Computed properties of RaPb2P2 (P-3m1)

RaPb2P2 was derived from RaCd2P2 (P-3m1; itself a constructed crystal) by replacing Cd by Pb.

The geometry is from r2SCAN (VASP, 450 eV cutoff) under symmetry constraints. Single-point runs followed with the hybrid HSE06 (VASP). Values from PBEsol (VASP) and the machine-learned potential PET-MAD-S 1.6 follow a separate relaxation.

Computing times, on virtual CPUs of a shared Intel Xeon server
Method | k-points | One run
r2SCAN (VASP) | 9×9×5 | 5.6 min on 2 CPUs
PBEsol (VASP) | 9×9×5 | 1.7 min on 1 CPU
r2SCAN+rVV10 (VASP) | 9×9×5 | 13 min on 1 CPU
TM (VASP) | 9×9×5 | 2.2 min on 4 CPUs
SCAN0 (VASP) | 5×5×3 | 2.5 min on 16 CPUs
HSE06 (VASP) | 10×10×6 | 22 min on 16 CPUs
PET-MAD-S 1.6 | n/a | under 1 s on 1 CPU
One run is the wall time to compute the 5-atom cell from scratch, at fixed geometry with those k-points, plus any analysis of its bands, orbitals and charges, which differs between methods. HSE06 (VASP) takes its exact exchange from every second k-point along each axis.

The cell's proportions changed by 30% as it relaxed. Spin-orbit coupling is left out of the properties listed below, though the crystal holds Pb and Ra. The formation energy's elemental references include orthorhombic P.

Property | Method and value
Band gap (eV) | r2SCAN gives 0.34, HSE06 gives 0.50, PBEsol gives 0.02
Formation energy (eV/atom) | r2SCAN gives −0.410, PBEsol gives −0.290, PET-MAD-S 1.6 gives −0.333
Volume per atom (Å³) | r2SCAN gives 32.44, PBEsol gives 30.95, PET-MAD-S 1.6 gives 32.53
Harmonic-mean hole mass (m_e) | r2SCAN gives 0.46

In r2SCAN the gap is indirect; the valence edge is mainly P p and Pb s; the conduction edge is mainly Pb p and Ra d. SCAN0 typically makes a semiconductor's gap 0.7 eV too wide. The hybrid SCAN0 in the program VASP disagrees on the band gap, giving 1.14 eV.

At 0 K, PET-MAD-S 1.6 finds almost no stiffness against one strain.

{"space_group": "P-3m1 (No. 164)", "abc_angstrom": [5.173, 5.173, 6.998], "angles": [90, 90, 120], "sites": [["P", "2d", 0.6667, 0.3333, 0.2653], ["Pb", "2d", 0.3333, 0.6667, 0.3465], ["Ra", "1a", 0, 0, 0]]}